Relaxed surfaces of ScHf3 (Cmcm)

Miller indices refer to the conventional cell with roughly a = 6.4 Å, b = 11.1 Å, c = 5.0 Å. A slab's termination, or an adsorbate's site, needn't be the most stable one. Unless it was free, the lattice is the bulk crystal's, which may come from another functional.

A (010) slab (18 Hf and 6 Sc atoms), relaxed in r2SCAN:
24
Lattice="5.0381 0 0 0 6.4566 0 0 0 29.8984" pbc="T T F"
Sc 1.26 3.228 7.474
Hf 1.26 0 7.633
Hf 3.779 1.604 8.538
Hf 3.779 4.853 8.538
Hf 1.26 1.657 10.257
Hf 1.26 4.8 10.257
Sc 3.779 0 11.22
Hf 3.779 3.228 11.247
Sc 1.26 0 13.081
Hf 1.26 3.228 13.066
Hf 3.779 1.64 14.024
Hf 3.779 4.816 14.024
Hf 1.26 1.588 15.874
Hf 1.26 4.869 15.874
Hf 3.779 0 16.832
Sc 3.779 3.228 16.818
Hf 1.26 0 18.652
Sc 1.26 3.228 18.678
Hf 3.779 1.571 19.641
Hf 3.779 4.885 19.641
Hf 1.26 1.624 21.36
Hf 1.26 4.832 21.36
Hf 3.779 3.228 22.266
Sc 3.779 0 22.424

A (110) slab (36 Hf and 12 Sc atoms), relaxed in r2SCAN with the first 24 atoms held:
48
Lattice="6.4445 0 0 0 10.0762 0 0 0 31.7854" pbc="T T F"
Sc 0.838 1.26 13.109
Hf 4.039 1.26 13.088
Sc 0.838 6.298 13.109
Hf 4.039 6.298 13.088
Hf 2.454 3.779 14.072
Sc 5.655 3.779 14.051
Hf 2.454 8.817 14.072
Sc 5.655 8.817 14.051
Hf 2.435 1.26 15.915
Hf 5.685 1.26 15.932
Hf 2.435 6.298 15.915
Hf 5.685 6.298 15.932
Hf 0.848 3.779 16.833
Hf 4.042 3.779 16.816
Hf 0.848 8.817 16.833
Hf 4.042 8.817 16.816
Hf 0.829 1.26 18.676
Sc 4.072 1.26 18.697
Hf 0.829 6.298 18.676
Sc 4.072 6.298 18.697
Sc 2.445 3.779 19.639
Sc 2.445 8.817 19.639
Hf 5.688 3.779 19.66
Hf 5.688 8.817 19.66
Sc 4.111 6.298 7.645
Hf 0.734 6.298 7.773
Sc 2.431 3.721 8.484
Sc 2.431 8.875 8.484
Hf 5.694 3.814 8.622
Hf 5.694 8.782 8.622
Hf 5.656 1.26 10.336
Hf 2.456 6.298 10.33
Hf 2.45 1.26 10.388
Hf 5.628 6.298 10.377
Hf 0.811 3.775 11.218
Hf 4.065 3.766 11.241
Hf 0.811 8.82 11.218
Hf 4.065 8.829 11.241
Hf 2.436 6.298 21.397
Hf 5.695 6.298 21.366
Hf 5.662 1.26 21.493
Hf 2.477 1.26 21.575
Hf 0.811 3.804 22.343
Hf 4.106 3.802 22.349
Hf 0.811 8.791 22.343
Hf 4.106 8.793 22.349
Hf 4.099 1.26 23.962
Sc 0.748 1.26 24.155

A (001) slab (18 Hf and 6 Sc atoms), relaxed in r2SCAN:
24
Lattice="6.4445 0 0 3.21 5.5881 0 0 0 27.5952" pbc="T T F"
Sc 8.843 5.118 7.467
Hf 4.061 2.351 7.592
Hf 7.223 2.395 7.616
Hf 5.674 5.07 7.616
Hf 4.033 0.486 9.934
Hf 2.43 3.255 9.934
Sc 0.816 0.472 9.976
Hf 5.625 3.256 9.992
Sc 8.846 5.12 12.533
Hf 4.032 2.334 12.561
Hf 7.236 2.348 12.586
Hf 5.641 5.105 12.586
Hf 4.014 0.483 15.01
Hf 2.418 3.24 15.01
Hf 5.622 3.254 15.034
Sc 0.808 0.468 15.062
Hf 4.03 2.332 17.603
Sc 8.839 5.116 17.619
Hf 7.224 2.333 17.661
Hf 5.622 5.102 17.661
Hf 3.98 0.518 19.979
Hf 2.432 3.193 19.979
Hf 5.593 3.237 20.003
Sc 0.812 0.47 20.128

A (041) slab (30 Hf and 10 Sc atoms), relaxed in r2SCAN:
40
Lattice="6.4566 0 0 3.2283 11.5169 0 0 0 25.1841" pbc="T T F"
Sc 6.457 1.579 7.5
Hf 3.228 1.631 7.639
Hf 4.855 7.417 7.615
Hf 8.059 7.417 7.615
Sc 6.457 4.8 7.948
Hf 4.931 10.563 8.02
Hf 7.983 10.563 8.02
Hf 3.228 4.866 8.065
Hf 1.639 2.958 9.899
Hf 4.817 2.958 9.899
Sc 3.228 8.715 9.919
Hf 6.457 8.734 9.955
Hf 4.888 6.097 10.346
Hf 8.025 6.097 10.346
Hf 3.228 0.328 10.362
Sc 6.457 0.338 10.359
Sc 3.228 4.349 12.357
Hf 6.457 4.349 12.39
Hf 4.864 10.095 12.4
Hf 8.05 10.095 12.4
Hf 1.593 1.704 12.785
Hf 4.864 1.704 12.785
Sc 3.228 7.45 12.827
Hf 6.457 7.451 12.794
Hf 4.888 5.702 14.838
Hf 8.025 5.702 14.838
Hf 3.228 11.472 14.822
Sc 6.457 11.461 14.825
Hf 6.457 3.065 15.229
Sc 3.228 3.084 15.266
Hf 4.817 8.841 15.285
Hf 8.096 8.841 15.285
Hf 3.228 6.933 17.119
Hf 1.526 1.236 17.164
Hf 4.931 1.236 17.164
Sc 6.457 6.999 17.236
Hf 3.228 10.168 17.545
Hf 1.602 4.382 17.569
Hf 4.855 4.382 17.569
Sc 6.457 10.221 17.684

A (111) slab (18 Hf and 6 Sc atoms), relaxed in r2SCAN:
24
Lattice="6.4445 0 0 -3.21 7.5239 0 0 0 25.0134" pbc="T T F"
Sc 4.04 1.414 7.611
Hf 0.815 1.515 7.699
Hf 0.846 5.617 8.14
Hf -2.403 5.753 8.225
Hf -0.757 3.39 9.446
Hf 2.398 3.379 9.445
Sc 2.431 0.254 9.946
Hf 5.687 0.278 9.93
Sc 0.839 5.446 11.281
Hf 4.026 5.451 11.281
Hf 0.823 2.317 11.893
Hf 4.054 2.342 11.91
Hf 2.436 0.014 13.121
Hf 2.439 7.512 13.103
Sc -0.791 4.408 13.733
Hf 2.467 4.404 13.733
Sc 0.828 2.076 15.068
Hf 4.016 2.053 15.083
Hf -2.35 6.475 15.569
Hf 0.806 6.465 15.567
Hf 2.452 4.101 16.789
Hf -0.797 4.238 16.873
Hf 2.444 0.815 17.315
Sc 5.663 0.916 17.402

A (221) slab (30 Hf and 10 Sc atoms), relaxed in r2SCAN:
40
Lattice="6.4445 0 0 -3.21 11.522 0 0 0 25.222" pbc="T T F"
Sc 2.434 6.284 7.526
Hf 4.063 0.4 7.602
Hf 0.815 0.456 7.627
Hf -0.762 6.271 7.677
Sc 4.075 3.6 7.959
Hf -0.786 9.438 8.045
Hf 0.759 3.677 8.063
Hf 2.459 9.447 8.071
Sc 2.432 1.8 9.928
Hf 5.674 1.783 9.937
Hf 0.808 7.557 9.929
Hf 4.071 7.58 9.946
Hf 2.452 4.957 10.338
Hf -0.82 4.926 10.372
Hf -2.397 10.696 10.376
Sc 0.839 10.697 10.431
Hf 0.829 3.174 12.355
Hf 4.04 3.169 12.384
Sc -0.791 8.952 12.429
Hf 2.468 8.962 12.442
Hf 5.663 0.555 12.838
Sc 0.839 6.294 12.793
Hf 4.025 6.285 12.78
Hf 2.43 0.551 12.867
Sc -0.79 4.549 14.791
Hf 2.446 4.55 14.846
Hf -2.403 10.289 14.884
Hf 0.869 10.321 14.85
Sc 0.826 1.925 15.294
Hf 4.029 1.942 15.285
Hf -0.76 7.69 15.293
Hf 2.422 7.667 15.276
Hf 2.5 0.048 17.159
Hf 0.834 5.809 17.177
Hf 4.035 5.8 17.151
Sc 5.628 0.125 17.263
Hf 0.811 8.976 17.545
Hf -0.805 3.325 17.62
Hf 2.444 3.268 17.595
Sc -2.386 8.963 17.696

A (021) slab (18 Hf and 6 Sc atoms), relaxed in r2SCAN with the first 8 atoms held:
24
Lattice="6.4566 0 0 3.2283 7.5161 0 0 0 24.9763" pbc="T T F"
Hf 4.814 6.056 11.239
Hf 8.1 6.056 11.239
Hf 1.585 2.984 11.858
Hf 4.871 2.984 11.858
Sc 3.228 0.615 13.113
Hf 6.457 0.598 13.098
Sc 6.457 5.048 13.722
Hf 3.228 5.065 13.738
Hf 1.57 2.04 7.667
Hf 4.887 2.04 7.667
Hf 4.827 6.401 8.158
Hf 8.086 6.401 8.158
Sc 3.228 3.976 9.374
Hf 6.457 4.025 9.382
Sc 3.228 0.879 9.937
Hf 6.457 0.931 9.96
Hf 1.656 2.688 15.075
Hf 4.8 2.688 15.075
Hf 4.809 7.137 15.551
Hf 8.104 7.137 15.551
Hf 3.228 4.693 16.758
Sc 6.457 4.85 16.908
Hf 3.228 1.471 17.288
Sc 6.457 1.537 17.389

A (100) slab (24 Hf and 8 Sc atoms), relaxed in r2SCAN with the first 16 atoms held:
32
Lattice="5.0381 0 0 0 11.1551 0 0 0 26.3278" pbc="T T F"
Hf 1.26 1.856 10.728
Hf 3.779 9.299 10.728
Hf 3.779 3.721 10.786
Hf 1.26 7.434 10.786
Sc 3.779 0.94 12.371
Hf 1.26 4.66 12.371
Hf 3.779 6.495 12.371
Sc 1.26 10.215 12.371
Hf 1.26 1.856 14.014
Hf 3.779 3.721 13.957
Hf 1.26 7.434 13.957
Hf 3.779 9.299 14.014
Hf 3.779 0.917 15.6
Sc 1.26 4.638 15.6
Sc 3.779 6.517 15.6
Hf 1.26 10.238 15.6
Hf 1.26 1.659 7.687
Hf 3.779 3.753 7.696
Hf 1.26 7.402 7.696
Hf 3.779 9.496 7.687
Hf 3.779 0.9 9.199
Sc 1.26 4.652 9.171
Sc 3.779 6.503 9.171
Hf 1.26 10.255 9.199
Hf 1.26 1.879 17.137
Hf 3.779 9.276 17.137
Hf 3.779 3.746 17.151
Hf 1.26 7.409 17.151
Hf 1.26 4.457 18.693
Hf 3.779 6.698 18.693
Sc 3.779 1.241 18.804
Sc 1.26 9.914 18.804

A (130) slab (24 Hf and 8 Sc atoms), relaxed in r2SCAN:
32
Lattice="5.0381 0 0 0 11.1762 0 0 0 26.2994" pbc="T T F"
Sc 3.779 5.96 7.491
Hf 3.779 0.282 7.648
Hf 1.26 2.43 7.677
Hf 1.26 8.273 7.655
Sc 1.26 5.158 9.097
Hf 3.779 3.24 9.16
Hf 3.779 8.896 9.215
Hf 1.26 10.712 9.189
Sc 3.779 0.51 10.737
Hf 1.26 2.416 10.741
Hf 3.779 6.068 10.686
Hf 1.26 7.926 10.716
Hf 3.779 3.275 12.343
Hf 1.26 5.14 12.28
Hf 3.779 8.826 12.313
Sc 1.26 10.739 12.38
Sc 3.779 6.089 13.919
Hf 3.779 0.511 14.02
Hf 1.26 2.376 13.957
Hf 1.26 8.002 13.986
Hf 3.779 3.236 15.558
Sc 1.26 5.142 15.562
Hf 3.779 8.901 15.583
Hf 1.26 10.759 15.613
Hf 1.26 2.411 17.14
Hf 3.779 6.115 17.111
Hf 1.26 7.932 17.084
Sc 3.779 0.493 17.203
Hf 3.779 3.222 18.622
Hf 3.779 8.554 18.644
Hf 1.26 5.369 18.651
Sc 1.26 10.868 18.809

A (112) slab (30 Hf and 10 Sc atoms), relaxed in r2SCAN:
40
Lattice="6.4445 0 0 0.0244 12.2592 0 0 0 26.119" pbc="T T F"
Hf 2.373 9.943 7.726
Hf 5.702 9.903 7.734
Sc 5.635 1.821 8.302
Hf 2.422 1.697 8.373
Sc 4.038 7.373 8.605
Hf 0.811 7.41 8.7
Hf 0.845 11.687 9.541
Hf 4.03 11.665 9.52
Hf 2.413 4.651 9.777
Hf 5.649 4.744 9.772
Sc 2.426 9.107 10.644
Hf 5.67 9.082 10.61
Sc 0.808 2.187 10.891
Hf 3.995 2.159 10.875
Hf 0.828 6.525 11.626
Hf 4.016 6.507 11.612
Hf 2.447 11.892 12.168
Hf 5.64 11.862 12.165
Hf 2.435 4.057 12.788
Sc 5.629 4.062 12.808
Hf 0.8 9.319 13.331
Sc 4.05 9.314 13.311
Hf 0.788 1.484 13.951
Hf 4.038 1.515 13.954
Hf 2.407 6.852 14.493
Hf 5.663 6.869 14.507
Sc 2.426 11.189 15.228
Hf 5.684 11.218 15.244
Sc 0.808 4.269 15.475
Hf 4.009 4.294 15.509
Hf 4.03 8.633 16.347
Hf 0.821 8.725 16.342
Hf 2.389 1.689 16.578
Hf 5.649 1.712 16.599
Hf 2.424 5.966 17.419
Sc 5.641 6.004 17.514
Hf 0.813 11.679 17.746
Sc 4.044 11.556 17.817
Hf 0.862 3.433 18.393
Hf 3.977 3.474 18.385

A (201) slab (24 Hf and 8 Sc atoms), relaxed in r2SCAN:
32
Lattice="8.1801 0 0 -0.574 8.1599 0 0 0 24.5619" pbc="T T F"
Sc 5.092 4.299 7.572
Hf 1.237 0.159 7.691
Hf 7.886 2.811 7.733
Hf 3.467 7.075 7.705
Hf 6.597 0.351 8.87
Hf 3.667 1.569 8.921
Sc 2.177 4.437 8.86
Hf 7.471 5.647 8.908
Hf 0.834 1.766 10.249
Hf 6.193 3.098 10.223
Hf 4.651 5.831 10.245
Sc 1.817 7.193 10.293
Hf 4.939 0.465 11.532
Hf 3.388 3.184 11.596
Hf 0.589 4.532 11.598
Sc 7.196 7.242 11.596
Hf 2.132 0.569 13.03
Sc 7.48 1.952 12.966
Hf 5.908 4.663 12.964
Hf 3.108 6.011 12.966
Sc 4.679 2.001 14.269
Hf 1.846 3.363 14.317
Hf 0.304 6.097 14.339
Hf 5.662 7.428 14.313
Hf 2.829 7.626 15.641
Hf 0.474 0.683 15.692
Hf 7.205 3.547 15.654
Sc 4.319 4.757 15.701
Hf 6.79 6.383 16.829
Hf 5.834 0.876 16.871
Hf 3.03 2.119 16.857
Sc 1.405 4.895 16.99

A (131) slab (24 Hf and 8 Sc atoms), relaxed in r2SCAN with the first 16 atoms held:
32
Lattice="8.1801 0 0 -0.5548 8.1708 0 0 0 24.5249" pbc="T T F"
Hf 3.379 0.008 10.238
Hf 1.813 2.708 10.243
Hf 7.193 4.116 10.215
Hf 5.627 6.816 10.22
Hf 0.562 0.117 11.576
Hf 5.896 1.432 11.596
Sc 4.368 4.18 11.593
Sc 1.535 5.541 11.578
Hf 3.079 1.541 12.934
Hf 4.09 7.012 12.929
Hf 0.276 2.904 12.952
Hf 6.89 5.604 12.957
Sc 7.167 0.265 14.293
Hf 5.639 3.013 14.29
Hf 2.793 4.328 14.31
Sc 1.265 7.075 14.308
Hf 2.171 1.021 7.695
Hf 0.757 3.895 7.718
Hf 6.05 5.211 7.706
Hf 4.41 7.829 7.68
Sc 7.528 1.323 8.822
Sc 4.521 2.575 8.8
Hf 3.17 5.5 8.865
Hf 0.221 6.634 8.88
Hf 4.291 0.421 15.568
Hf 1.485 1.719 15.585
Hf -0.001 4.526 15.63
Hf 5.256 5.859 15.622
Sc 6.873 1.783 16.945
Sc 3.97 3.268 16.931
Hf 2.425 6.008 16.85
Hf -0.288 7.269 16.902
